Relaxed surfaces of SbRu5Ti5 (P3m1)

Miller indices refer to the conventional cell with roughly a = 4.3 Å, c = 10.6 Å. A slab's termination, or an adsorbate's site, needn't be the most stable one. Unless it was free, the lattice is the bulk crystal's, which may come from another functional.

A (0001) slab (5 Ru, 1 Sb and 5 Ti atoms), relaxed in r2SCAN+rVV10 with the first 4 atoms held:
11
Lattice="4.2887 0 0 -2.1444 3.7141 0 0 0 23.8127" pbc="T T F"
Ru 0 0 10.219
Ti 0 2.476 11.051
Ru 2.144 1.238 11.933
Ti 0 0 12.803
Sb 0 0 7.484
Ru 0 2.476 8.531
Ti 2.144 1.238 9.161
Ru 0 2.476 13.728
Ti 2.144 1.238 14.658
Ru 0 0 15.399
Ti 0 2.476 16.255
